Relaxed structures from a DFT study of interstitial H in amorphous In-Ga-Sn-Zn oxide (In:Ga:Sn:Zn = 2:1:1:2)

They can include metastable forms and reference structures, such as a clean host or a free molecule. Learned potentials proposed many of the starting structures, and made any amorphous part.

A periodic cell (Ga10HIn20O85Sn10Zn20, charge +1), relaxed in r2SCAN:
146
Lattice="12.0614 0 0 0 12.0614 0 0 0 12.0614" pbc="T T T"
O 5.038 10.449 0.033
In 5.445 1.619 0.136
O 2.043 2.825 0.128
O 10.258 9.532 0.087
O 7.257 2.67 0.178
Sn 0.191 10.188 0.229
O 0.553 8.142 0.269
O 2.69 5.706 0.548
O 3.586 0.566 0.552
O 3.718 8.161 0.748
O 11.272 2.984 0.863
Ga 2.085 7.401 0.95
In 1.079 4.451 0.99
O 6.628 7.928 1.034
Zn 6.645 10.153 1.021
O 6.563 5.085 1.212
Zn 11.543 1.135 1.471
O 6.28 0.24 1.596
Zn 8.322 0.175 1.793
Sn 2.855 2.053 1.842
O 4.711 2.896 1.775
Zn 4.034 10.964 1.791
In 7.946 6.454 2.045
O 9.933 7.343 1.95
Ga 5.021 8.01 2.009
Zn 7.331 3.357 2.115
Zn 9.626 9.295 2.072
Ga 10.443 3.93 2.172
O 11.973 10.014 2.246
Zn 4.934 4.748 2.297
O 7.966 10.286 2.329
O 11.788 5.154 2.437
O 1.197 1.04 2.464
O 8.821 4.573 2.464
O 1.625 7.4 2.744
O 10.085 0.554 2.751
O 2.15 3.749 2.76
O 5.128 9.566 2.991
O 4.439 6.584 3.099
O 3.77 0.659 3.178
O 2.55 10.422 3.193
O 7.726 1.748 3.319
Ga 1.226 9.159 3.394
In 5.857 0.674 3.594
In 11.394 6.785 3.591
Zn 10.877 11.065 3.578
O 10.743 3.042 3.789
O 7.278 7.297 3.846
Sn 1.965 0.115 4.089
O 6.06 4.512 4.08
O 9.579 9.703 4.099
Ga 9.452 1.692 4.164
Ga 2.603 6.618 4.298
In 7.405 9.448 4.345
H 4.731 2.867 4.404
In 0.786 3.666 4.357
O 12.017 8.503 4.576
Sn 5.69 6.376 4.836
O 0.289 11.332 4.844
O 1.004 5.77 4.869
O 1.79 1.925 5.013
O 2.563 8.392 4.981
In 4.154 9.795 5.04
O 5.951 11.138 5.018
O 5.015 2.207 5.066
O 10.112 6.101 5.177
Zn 9.901 4.19 5.28
O 3.797 5.737 5.467
O 5.646 8.278 5.637
O 10.26 0.981 5.725
O 8.578 2.884 5.654
Zn 10.39 9.057 5.681
O 2.993 11.607 5.806
In 6.585 3.485 5.91
O 11.696 3.827 6.165
Zn 1.171 8.385 6.326
O 8.348 8.763 6.343
In 3.288 1.814 6.403
Zn 8.559 6.784 6.356
Ga 11.616 11.985 6.397
O 6.874 5.64 6.455
O 8.174 11.658 6.558
In 11.602 5.911 6.877
Zn 6.18 11.932 6.864
O 11.364 8.005 7.063
O 10.678 10.55 7.127
Sn 8.912 1.32 7.271
O 6.928 1.799 7.363
In 3.132 5.105 7.429
O 3.914 9.429 7.352
O 2.162 3.225 7.469
O 5.029 3.905 7.564
O 1.639 6.656 7.642
Ga 8.517 10.181 7.579
O 4.478 0.736 7.715
O 0.445 0.858 7.68
O 9.505 5.873 7.84
In 5.74 8.49 7.806
Sn 0.122 2.89 7.928
O 1.354 9.661 8.005
In 2.915 11.214 7.965
O 10.095 2.63 8.166
O 4.522 6.578 8.219
O 6.632 10.425 8.262
Zn 2.875 8.101 8.392
Sn 6.206 5.483 8.492
Sn 11.491 9.342 8.619
O 11.835 4.791 8.652
O 7.246 7.244 8.732
In 5.551 2.236 8.931
Zn 9.255 4.27 8.874
O 9.355 9.37 9.069
O 7.205 3.918 9.235
Zn 9.311 7.218 9.229
O 9.035 0.289 9.268
O 2.209 0.875 9.838
O 2.533 4.624 9.765
In 0.889 6.168 9.781
O 11.347 7.661 9.807
O 3.9 10.95 9.812
O 0.35 2.571 9.961
O 5.331 8.732 10.019
Zn 0.23 0.587 10.123
O 11.478 10.748 10.083
O 2.609 7.47 10.238
Sn 5.899 10.756 10.203
O 6.355 0.704 10.367
Ga 2.429 2.763 10.364
O 4.361 2.692 10.564
O 5.856 5.779 10.617
O 9.287 3.657 10.742
Sn 9.419 10.775 10.69
In 8.471 1.713 10.783
In 3.831 5.828 10.869
Zn 11.17 3.657 11.016
In 6.911 7.726 10.977
O 8.795 6.787 11.142
Zn 3.629 9.094 11.09
O 7.576 9.972 11.111
Ga 2.879 11.839 11.129
Zn 7.27 4.484 11.414
O 11.919 5.457 11.546
O 2.109 10.289 11.719
In 10.712 7.25 11.946
O 9.142 0.197 12.036
O 0.076 0.104 12.055

A periodic cell (Ga10HIn20O85Sn10Zn20, charge +1), relaxed in HSE06:
146
Lattice="12.0614 0 0 0 12.0614 0 0 0 12.0614" pbc="T T T"
O 0.035 0.09 0
O 5.039 10.455 0.018
In 5.434 1.597 0.141
O 2.045 2.831 0.139
O 10.265 9.538 0.077
O 7.232 2.651 0.163
Sn 0.185 10.189 0.228
O 0.544 8.153 0.275
O 2.655 5.712 0.533
O 3.58 0.565 0.552
O 3.722 8.132 0.73
O 11.285 2.999 0.882
Ga 2.075 7.406 0.947
In 1.071 4.45 0.99
O 6.62 7.914 1.025
Zn 6.651 10.129 1.003
O 6.573 5.076 1.218
Zn 11.561 1.147 1.484
O 6.264 0.231 1.61
Zn 8.321 0.154 1.805
Sn 2.852 2.053 1.843
O 4.695 2.889 1.767
Zn 4.058 10.985 1.803
O 9.92 7.338 1.947
In 7.943 6.447 2.049
Ga 5.014 8.001 2.002
Zn 7.366 3.334 2.083
Zn 9.632 9.287 2.073
Ga 10.46 3.947 2.19
O 11.972 10.02 2.239
Zn 4.963 4.729 2.323
O 7.958 10.267 2.329
O 8.827 4.569 2.443
O 11.779 5.195 2.409
O 1.219 1.025 2.466
O 1.645 7.425 2.741
O 10.087 0.567 2.755
O 2.117 3.73 2.754
O 5.104 9.558 2.977
O 4.447 6.583 3.104
O 3.78 0.662 3.179
O 2.543 10.429 3.206
O 7.726 1.738 3.314
Ga 1.221 9.166 3.385
In 5.861 0.671 3.6
In 11.397 6.776 3.612
Zn 10.89 11.079 3.578
O 10.756 3.054 3.802
O 7.262 7.298 3.835
Sn 1.983 0.116 4.092
O 6.04 4.518 4.113
O 9.581 9.719 4.094
Ga 9.451 1.702 4.162
Ga 2.608 6.632 4.294
In 7.423 9.438 4.34
H 4.753 2.86 4.425
In 0.809 3.664 4.379
O 12.015 8.501 4.564
O 1.017 5.767 4.839
Sn 5.686 6.382 4.843
O 0.297 11.365 4.842
O 1.827 1.927 5.001
O 2.568 8.398 4.982
In 4.164 9.783 5.023
O 5.968 11.126 5.004
O 5.03 2.2 5.082
O 10.123 6.093 5.195
Zn 9.923 4.172 5.312
O 3.799 5.76 5.471
O 8.566 2.886 5.649
O 5.655 8.276 5.639
O 10.235 0.974 5.723
Zn 10.397 9.079 5.682
O 3.009 11.595 5.803
In 6.586 3.493 5.925
O 11.724 3.845 6.175
Zn 1.168 8.385 6.319
O 8.363 8.766 6.335
In 3.288 1.813 6.411
Zn 8.558 6.779 6.377
Ga 11.615 12.006 6.393
O 6.865 5.643 6.463
O 8.175 11.662 6.592
In 11.588 5.92 6.901
Zn 6.186 11.93 6.862
O 11.37 8.01 7.065
O 10.707 10.556 7.123
Sn 8.911 1.322 7.278
O 3.917 9.406 7.344
O 6.94 1.812 7.385
O 2.169 3.241 7.447
In 3.134 5.109 7.418
O 0.45 0.896 7.649
O 5.04 3.908 7.574
O 1.635 6.642 7.635
Ga 8.501 10.171 7.584
O 4.476 0.738 7.708
In 5.729 8.481 7.809
Sn 0.131 2.902 7.934
O 9.504 5.874 7.861
In 2.947 11.179 7.941
O 1.361 9.661 8.004
O 10.099 2.64 8.127
O 4.516 6.571 8.211
O 6.621 10.409 8.26
Zn 2.862 8.085 8.387
Sn 6.191 5.489 8.494
O 11.844 4.796 8.65
Sn 11.501 9.352 8.613
O 7.225 7.241 8.728
In 5.545 2.228 8.932
Zn 9.238 4.253 8.882
O 9.364 9.384 9.058
Zn 9.321 7.236 9.234
O 9.039 0.296 9.277
O 7.185 3.948 9.263
O 2.535 4.618 9.774
In 0.884 6.163 9.784
O 11.365 7.678 9.8
O 3.904 10.954 9.797
O 2.207 0.887 9.867
O 0.348 2.577 9.953
O 5.333 8.735 10.019
Zn 0.237 0.595 10.147
O 11.469 10.75 10.072
O 2.595 7.466 10.233
Sn 5.898 10.748 10.199
O 6.342 0.689 10.364
Ga 2.438 2.762 10.382
O 4.369 2.671 10.563
O 5.818 5.797 10.617
O 9.291 3.602 10.73
Sn 9.423 10.772 10.684
In 8.458 1.69 10.792
In 3.804 5.841 10.872
Zn 11.166 3.653 11.027
In 6.905 7.722 10.972
O 8.803 6.831 11.131
Zn 3.63 9.099 11.097
O 7.577 9.97 11.09
Ga 2.891 11.832 11.123
Zn 7.185 4.457 11.402
O 11.91 5.464 11.538
O 2.092 10.296 11.703
In 10.714 7.258 11.947
O 9.111 0.174 12.032

A periodic cell (Ga10HIn20O85Sn10Zn20, charge +1), relaxed in r2SCAN:
146
Lattice="12.0614 0 0 0 12.0614 0 0 0 12.0614" pbc="T T T"
O 5.113 10.421 0.03
In 5.428 1.625 0.143
O 2.038 2.792 0.136
O 10.243 9.522 0.067
O 7.242 2.667 0.163
Sn 0.163 10.205 0.166
O 0.532 8.161 0.259
O 3.588 0.556 0.562
O 2.592 5.697 0.563
O 3.801 7.955 0.574
O 11.263 2.989 0.869
Ga 2.07 7.426 0.909
Zn 6.749 10.035 0.946
In 1.041 4.408 0.98
O 6.618 7.92 1.006
O 6.553 5.093 1.19
Zn 11.541 1.132 1.457
O 6.164 0.259 1.701
Zn 8.249 0.201 1.822
O 4.682 2.895 1.752
Zn 4.351 11.12 1.817
Sn 2.839 2.036 1.864
In 7.963 6.482 1.978
O 9.936 7.382 1.957
Ga 4.986 8.008 1.964
Zn 7.373 3.366 2.052
Zn 9.663 9.336 2.078
Ga 10.44 3.96 2.167
O 11.902 10.092 2.2
Zn 4.973 4.703 2.326
O 11.748 5.231 2.348
O 7.977 10.307 2.311
O 8.816 4.609 2.444
O 1.17 1.027 2.489
O 10.068 0.606 2.738
O 1.684 7.533 2.706
O 2.122 3.738 2.764
O 5.063 9.549 2.941
O 4.415 6.601 3.141
O 3.725 0.649 3.197
O 7.746 1.791 3.26
Ga 1.109 9.239 3.3
O 2.516 10.371 3.406
In 11.374 6.77 3.615
Zn 10.836 11.152 3.606
In 5.802 0.853 3.693
O 10.749 3.1 3.798
O 7.322 7.376 3.776
Sn 1.943 0.123 4.136
O 6.026 4.582 4.084
O 9.586 9.75 4.104
Ga 9.445 1.744 4.154
Ga 2.593 6.646 4.197
In 7.41 9.53 4.34
In 0.788 3.64 4.372
O 12.042 8.506 4.555
O 1.028 5.763 4.756
Sn 5.821 6.45 4.793
O 0.25 11.346 4.867
H 3.969 4.672 4.965
In 4.106 9.797 5.021
O 5.938 11.111 4.987
O 1.77 1.925 5.072
O 5.139 2.079 5.231
O 10.118 6.11 5.214
O 2.715 8.199 5.171
Zn 9.902 4.2 5.328
O 3.764 5.504 5.428
O 8.562 2.893 5.629
O 5.651 8.274 5.622
O 10.262 1.009 5.714
Zn 10.391 9.063 5.669
In 6.541 3.452 5.88
O 2.98 11.648 5.862
O 11.727 3.857 6.185
Zn 1.182 8.384 6.289
O 8.349 8.779 6.335
In 3.4 1.8 6.355
O 6.892 5.636 6.435
Zn 8.573 6.809 6.424
Ga 11.587 11.99 6.42
O 8.161 11.687 6.541
Zn 6.161 11.987 6.822
In 11.597 5.914 6.928
O 11.383 8.01 7.034
O 10.65 10.545 7.128
Sn 8.922 1.336 7.271
O 3.934 9.469 7.353
O 6.985 1.845 7.46
O 2.194 3.129 7.528
O 5.02 3.916 7.608
In 3.093 5.026 7.614
O 1.628 6.595 7.644
Ga 8.521 10.207 7.57
O 4.51 0.707 7.782
O 0.343 0.835 7.765
In 5.751 8.522 7.785
Sn 0.134 2.884 7.939
O 9.524 5.876 7.873
O 1.353 9.656 7.982
In 2.927 11.234 8
O 10.101 2.658 8.149
O 4.514 6.602 8.095
Zn 2.887 8.084 8.319
O 6.652 10.443 8.257
Sn 6.177 5.5 8.469
Sn 11.496 9.329 8.602
O 11.854 4.775 8.681
O 7.248 7.243 8.704
Zn 9.229 4.264 8.893
In 5.552 2.224 8.951
O 9.361 9.363 9.055
O 9.075 0.273 9.274
O 7.203 3.986 9.283
Zn 9.313 7.228 9.257
O 2.209 0.834 9.837
O 2.569 4.644 9.808
In 0.886 6.178 9.802
O 11.338 7.656 9.797
O 3.885 10.918 9.862
O 0.385 2.577 9.972
O 5.332 8.731 9.979
Zn 0.221 0.577 10.055
O 11.495 10.712 10.087
O 2.592 7.49 10.188
Sn 5.903 10.757 10.188
O 6.369 0.695 10.396
Ga 2.428 2.742 10.37
O 4.35 2.664 10.569
O 5.805 5.81 10.59
O 9.296 3.612 10.743
Sn 9.414 10.763 10.678
In 8.469 1.687 10.79
In 6.894 7.712 10.936
Zn 11.173 3.648 10.997
In 3.812 5.911 10.969
Zn 3.628 9.115 11.048
O 7.586 9.93 11.072
O 8.778 6.775 11.163
Ga 2.849 11.825 11.165
Zn 7.218 4.479 11.375
O 11.893 5.454 11.529
O 2.109 10.264 11.771
O 0.063 0.126 12.014
In 10.706 7.237 11.96
O 9.083 0.159 12.055

A periodic cell (Ga10HIn20O85Sn10Zn20, charge +1), relaxed in HSE06:
146
Lattice="12.0614 0 0 0 12.0614 0 0 0 12.0614" pbc="T T T"
O 5.124 10.426 0.02
In 5.417 1.613 0.144
O 7.22 2.656 0.145
O 2.041 2.798 0.141
O 10.247 9.531 0.058
Sn 0.154 10.21 0.159
O 0.519 8.173 0.262
O 2.569 5.71 0.541
O 3.586 0.555 0.555
O 3.791 7.954 0.577
O 11.284 3.005 0.887
Ga 2.058 7.434 0.902
Zn 6.762 10 0.925
In 1.044 4.412 0.981
O 6.609 7.899 1.001
O 6.56 5.083 1.209
Zn 11.561 1.141 1.46
O 6.158 0.267 1.712
O 4.662 2.89 1.739
Zn 8.251 0.183 1.832
Zn 4.38 11.13 1.811
Sn 2.835 2.029 1.86
Zn 7.41 3.342 2.026
In 7.959 6.473 1.993
O 9.918 7.378 1.955
Ga 4.978 8 1.963
Zn 9.668 9.33 2.079
Ga 10.463 3.977 2.182
O 11.907 10.1 2.191
O 11.742 5.274 2.314
O 7.966 10.29 2.309
O 8.828 4.603 2.42
Zn 4.993 4.679 2.35
O 1.192 1.002 2.485
O 10.072 0.622 2.739
O 1.706 7.559 2.698
O 2.093 3.713 2.75
O 5.044 9.541 2.932
O 3.732 0.653 3.196
O 4.417 6.602 3.151
O 7.748 1.782 3.259
Ga 1.106 9.245 3.29
O 2.507 10.372 3.44
In 11.384 6.755 3.634
Zn 10.85 11.168 3.602
In 5.804 0.847 3.697
O 10.766 3.114 3.81
O 7.303 7.371 3.777
Sn 1.959 0.125 4.14
O 5.994 4.585 4.123
O 9.585 9.772 4.098
Ga 9.446 1.755 4.151
Ga 2.606 6.662 4.186
In 7.424 9.525 4.333
In 0.814 3.641 4.39
O 12.036 8.503 4.537
O 1.053 5.757 4.71
Sn 5.811 6.454 4.806
O 0.256 11.382 4.868
H 3.995 4.702 4.987
In 4.112 9.786 5.006
O 5.952 11.094 4.974
O 1.808 1.93 5.055
O 10.133 6.102 5.23
O 2.717 8.203 5.17
O 5.171 2.046 5.259
Zn 9.93 4.181 5.358
O 3.772 5.526 5.444
O 8.555 2.898 5.622
O 5.647 8.264 5.636
O 10.234 1.001 5.713
Zn 10.393 9.083 5.666
In 6.543 3.451 5.892
O 2.992 11.651 5.867
O 11.761 3.882 6.195
Zn 1.175 8.383 6.277
O 8.362 8.783 6.324
In 3.41 1.796 6.354
O 6.882 5.638 6.443
Zn 8.566 6.804 6.435
Ga 11.58 12.007 6.418
O 8.156 11.695 6.579
Zn 6.162 11.987 6.817
In 11.571 5.925 6.965
O 11.387 8.014 7.032
O 10.669 10.548 7.123
Sn 8.921 1.34 7.278
O 3.931 9.449 7.351
O 7.003 1.87 7.485
O 2.199 3.135 7.504
O 5.028 3.916 7.617
In 3.09 5.022 7.621
O 1.62 6.58 7.643
Ga 8.505 10.197 7.573
O 4.513 0.707 7.778
O 0.327 0.866 7.752
In 5.731 8.511 7.797
Sn 0.143 2.896 7.943
O 9.517 5.881 7.892
O 1.356 9.657 7.98
In 2.956 11.207 7.986
O 10.105 2.673 8.106
O 4.505 6.587 8.113
Zn 2.865 8.072 8.319
O 6.64 10.423 8.258
Sn 6.167 5.502 8.47
Sn 11.503 9.337 8.594
O 11.856 4.777 8.687
O 7.224 7.24 8.701
In 5.544 2.214 8.949
Zn 9.214 4.248 8.902
O 9.368 9.375 9.044
O 9.081 0.279 9.283
O 7.19 4.017 9.307
Zn 9.319 7.247 9.262
O 2.21 0.838 9.848
O 2.57 4.639 9.804
In 0.878 6.176 9.806
O 11.352 7.67 9.786
O 3.894 10.92 9.853
O 0.397 2.583 9.962
O 5.335 8.732 9.987
Zn 0.226 0.58 10.052
O 11.487 10.707 10.077
O 2.575 7.488 10.19
Sn 5.908 10.749 10.186
O 6.358 0.682 10.392
Ga 2.431 2.738 10.381
O 4.355 2.648 10.563
O 5.774 5.823 10.596
O 9.313 3.55 10.726
Sn 9.418 10.761 10.672
In 8.456 1.665 10.796
In 6.89 7.704 10.932
Zn 11.178 3.642 11.007
In 3.788 5.923 10.955
Zn 3.632 9.121 11.06
O 7.591 9.924 11.052
O 8.787 6.816 11.153
Ga 2.859 11.821 11.156
Zn 7.126 4.46 11.377
O 11.888 5.463 11.524
O 2.092 10.274 11.752
O 0.023 0.116 12.006
O 9.053 0.138 12.047
In 10.705 7.242 11.965

A periodic cell (Ga10HIn20O85Sn10Zn20, charge -1), relaxed in r2SCAN:
146
Lattice="12.0614 0 0 0 12.0614 0 0 0 12.0614" pbc="T T T"
O 9.078 0.19 0.016
O 5.121 10.427 0.035
O 1.985 2.762 0.091
O 10.276 9.552 0.103
In 5.414 1.707 0.191
O 7.246 2.695 0.247
O 0.562 8.136 0.224
Sn 0.211 10.184 0.253
O 3.604 0.555 0.524
O 2.612 5.669 0.49
O 3.769 8.034 0.668
O 11.2 2.949 0.845
In 1.015 4.412 0.935
Ga 2.08 7.375 0.938
O 6.712 7.974 1.008
Zn 6.778 10.115 0.951
O 6.495 5.113 1.274
Zn 11.536 1.123 1.472
O 6.16 0.292 1.693
O 4.542 2.962 1.745
Zn 8.267 0.24 1.844
Sn 2.762 1.965 1.822
Zn 4.334 11.13 1.819
O 9.898 7.386 1.944
Ga 5.075 8.102 1.941
Ga 10.412 3.946 2.144
In 7.913 6.476 2.104
Zn 9.619 9.316 2.089
O 11.677 5.266 2.248
Zn 7.242 3.462 2.258
O 12.031 9.984 2.265
O 7.987 10.351 2.338
O 1.191 0.774 2.397
Zn 4.782 4.784 2.433
O 8.805 4.607 2.483
O 1.727 3.458 2.668
O 1.578 7.377 2.7
O 10.109 0.548 2.776
O 5.176 9.636 2.94
O 4.726 6.758 3.117
O 3.736 0.652 3.179
H 3.048 5.145 3.22
O 7.764 1.756 3.282
O 2.608 10.335 3.336
Ga 1.28 9.081 3.43
In 11.404 6.77 3.57
Zn 10.932 11.057 3.561
In 5.818 0.79 3.709
O 10.709 3.083 3.777
O 7.45 7.327 3.965
Sn 1.972 0.044 4.108
O 6.153 4.544 4.051
O 9.596 9.738 4.11
Ga 9.464 1.695 4.166
Ga 2.652 6.377 4.22
In 0.735 3.58 4.447
In 7.424 9.506 4.385
O 12.021 8.471 4.584
O 0.935 5.701 4.897
Sn 5.769 6.416 4.851
O 2.598 8.214 4.944
O 0.286 11.299 4.888
O 1.758 1.843 5.037
In 4.139 9.732 4.997
O 5.966 11.11 5.023
O 10.109 6.093 5.164
O 5.169 2.002 5.255
Zn 9.818 4.204 5.269
O 3.92 5.78 5.561
O 5.703 8.323 5.65
O 10.283 1.013 5.736
O 8.535 2.865 5.661
Zn 10.41 9.055 5.679
O 3.026 11.59 5.826
In 6.498 3.457 5.873
O 11.61 3.765 6.181
In 3.39 1.817 6.318
Zn 8.569 6.801 6.326
Zn 1.218 8.283 6.297
O 8.386 8.788 6.371
Ga 11.608 11.982 6.413
O 6.899 5.628 6.477
O 8.187 11.69 6.564
In 11.605 5.885 6.836
Zn 6.165 12.013 6.824
O 11.379 7.985 7.057
O 10.671 10.545 7.131
Sn 8.92 1.351 7.281
O 3.92 9.407 7.345
O 2.169 3.214 7.385
In 3.165 5.095 7.437
O 6.97 1.807 7.484
O 5.043 3.905 7.609
O 1.66 6.644 7.634
Ga 8.536 10.214 7.596
O 0.388 0.84 7.739
O 4.465 0.729 7.779
O 9.508 5.857 7.828
In 5.76 8.512 7.809
Sn 0.133 2.883 7.924
O 1.367 9.651 7.98
In 2.944 11.206 7.955
O 10.097 2.639 8.202
O 4.536 6.583 8.28
O 6.646 10.455 8.265
Zn 2.888 8.093 8.379
Sn 6.22 5.487 8.497
O 11.874 4.791 8.611
Sn 11.51 9.327 8.602
O 7.264 7.251 8.73
Zn 9.219 4.271 8.893
In 5.541 2.232 8.958
O 9.374 9.377 9.076
Zn 9.348 7.219 9.207
O 9.057 0.285 9.31
O 7.198 3.949 9.301
O 2.551 4.62 9.741
O 2.22 0.862 9.831
In 0.895 6.167 9.761
O 11.357 7.656 9.796
O 3.911 10.92 9.826
O 0.366 2.57 9.945
O 5.362 8.744 10.015
Zn 0.237 0.567 10.073
O 11.505 10.728 10.061
O 2.601 7.482 10.222
Sn 5.924 10.773 10.201
O 6.345 0.724 10.426
Ga 2.431 2.759 10.357
O 4.356 2.719 10.581
O 5.858 5.806 10.647
Sn 9.462 10.796 10.702
In 8.432 1.713 10.823
O 9.277 3.632 10.752
In 3.83 5.856 10.87
In 6.95 7.725 10.949
Zn 11.152 3.617 10.989
O 8.829 6.791 11.111
Zn 3.65 9.097 11.086
O 7.617 9.973 11.085
Ga 2.883 11.825 11.119
Zn 7.191 4.495 11.49
O 11.887 5.429 11.476
O 2.115 10.28 11.713
O 0.006 0.091 12.017
In 10.72 7.23 11.968

A periodic cell (Ga10HIn20O85Sn10Zn20, charge -1), relaxed in HSE06:
146
Lattice="12.0614 0 0 0 12.0614 0 0 0 12.0614" pbc="T T T"
O 9.047 0.16 0.006
O 5.14 10.434 0.024
O 1.996 2.779 0.108
O 10.275 9.556 0.087
In 5.406 1.694 0.187
O 7.231 2.674 0.22
O 0.548 8.158 0.216
Sn 0.197 10.192 0.238
O 3.605 0.56 0.523
O 2.592 5.695 0.483
O 3.743 8.059 0.69
O 11.225 2.965 0.867
Ga 2.058 7.393 0.944
Zn 6.806 10.055 0.914
In 1.03 4.422 0.955
O 6.696 7.947 0.992
O 6.541 5.093 1.262
Zn 11.556 1.129 1.477
O 6.153 0.305 1.71
O 4.54 2.961 1.735
Sn 2.771 1.968 1.827
Zn 4.387 11.144 1.809
Zn 8.264 0.21 1.851
O 9.899 7.373 1.936
Ga 5.066 8.084 1.942
In 7.918 6.465 2.112
Zn 9.637 9.308 2.094
Zn 7.31 3.423 2.192
Ga 10.443 3.953 2.171
O 12.009 10.01 2.247
O 11.706 5.263 2.285
O 7.977 10.323 2.327
O 1.213 0.781 2.401
Zn 4.853 4.762 2.439
O 8.828 4.603 2.467
O 1.742 3.456 2.678
O 1.533 7.414 2.694
O 10.106 0.561 2.771
O 5.151 9.616 2.938
O 4.757 6.718 3.097
O 3.744 0.653 3.18
H 2.97 5.208 3.216
O 7.766 1.749 3.284
Ga 1.244 9.108 3.41
O 2.584 10.337 3.38
In 11.412 6.77 3.588
Zn 10.929 11.08 3.574
In 5.818 0.794 3.719
O 10.72 3.08 3.796
O 7.433 7.331 3.952
Sn 1.985 0.057 4.114
O 6.152 4.552 4.08
O 9.587 9.757 4.106
Ga 9.462 1.699 4.164
Ga 2.63 6.387 4.25
In 7.426 9.496 4.374
In 0.756 3.593 4.453
O 12.009 8.488 4.58
O 0.915 5.714 4.923
Sn 5.759 6.414 4.854
O 2.603 8.201 4.95
O 0.289 11.347 4.886
O 1.795 1.86 5.025
In 4.135 9.718 4.976
O 5.979 11.1 5.007
O 10.113 6.085 5.172
O 5.188 1.989 5.278
Zn 9.844 4.184 5.299
O 3.922 5.773 5.567
O 5.695 8.312 5.648
O 10.252 0.998 5.734
O 8.526 2.865 5.667
Zn 10.405 9.074 5.683
O 3.035 11.592 5.83
In 6.5 3.462 5.878
O 11.639 3.765 6.187
In 3.396 1.817 6.325
Zn 8.567 6.79 6.334
Zn 1.212 8.289 6.289
O 8.391 8.789 6.362
Ga 11.602 12 6.416
O 6.887 5.632 6.484
O 8.181 11.694 6.601
In 11.604 5.89 6.843
Zn 6.167 12.014 6.818
O 11.386 7.986 7.058
O 10.694 10.547 7.127
Sn 8.915 1.356 7.283
O 3.919 9.387 7.337
O 2.181 3.219 7.38
In 3.168 5.093 7.436
O 6.98 1.822 7.509
O 5.055 3.904 7.62
O 1.665 6.633 7.641
Ga 8.516 10.201 7.598
O 0.377 0.868 7.73
O 4.464 0.727 7.776
O 9.508 5.857 7.839
In 5.745 8.5 7.807
Sn 0.142 2.895 7.931
In 2.974 11.176 7.938
O 1.372 9.654 7.979
O 10.1 2.64 8.171
O 4.531 6.574 8.275
O 6.632 10.432 8.263
Zn 2.876 8.078 8.38
Sn 6.208 5.49 8.493
O 11.881 4.798 8.604
Sn 11.519 9.332 8.593
O 7.24 7.249 8.725
Zn 9.213 4.255 8.894
In 5.531 2.221 8.957
O 9.382 9.384 9.061
Zn 9.355 7.232 9.201
O 9.064 0.282 9.318
O 7.192 3.987 9.326
O 2.549 4.616 9.754
In 0.888 6.163 9.764
O 11.371 7.667 9.785
O 3.913 10.925 9.82
O 2.217 0.876 9.855
O 0.369 2.582 9.942
O 5.356 8.744 10.018
Zn 0.239 0.574 10.072
O 11.497 10.722 10.052
O 2.592 7.479 10.225
Sn 5.923 10.763 10.194
O 6.336 0.707 10.416
Ga 2.433 2.76 10.374
O 4.362 2.7 10.576
O 5.82 5.818 10.646
O 9.291 3.574 10.737
Sn 9.461 10.788 10.691
In 8.426 1.684 10.823
In 3.804 5.864 10.867
In 6.939 7.711 10.934
Zn 11.157 3.618 11.012
O 8.834 6.823 11.094
Zn 3.647 9.103 11.101
O 7.618 9.959 11.053
Ga 2.891 11.826 11.117
Zn 7.149 4.476 11.461
O 11.888 5.442 11.489
O 2.097 10.297 11.702
O 12.032 0.085 12.011
In 10.717 7.246 11.956
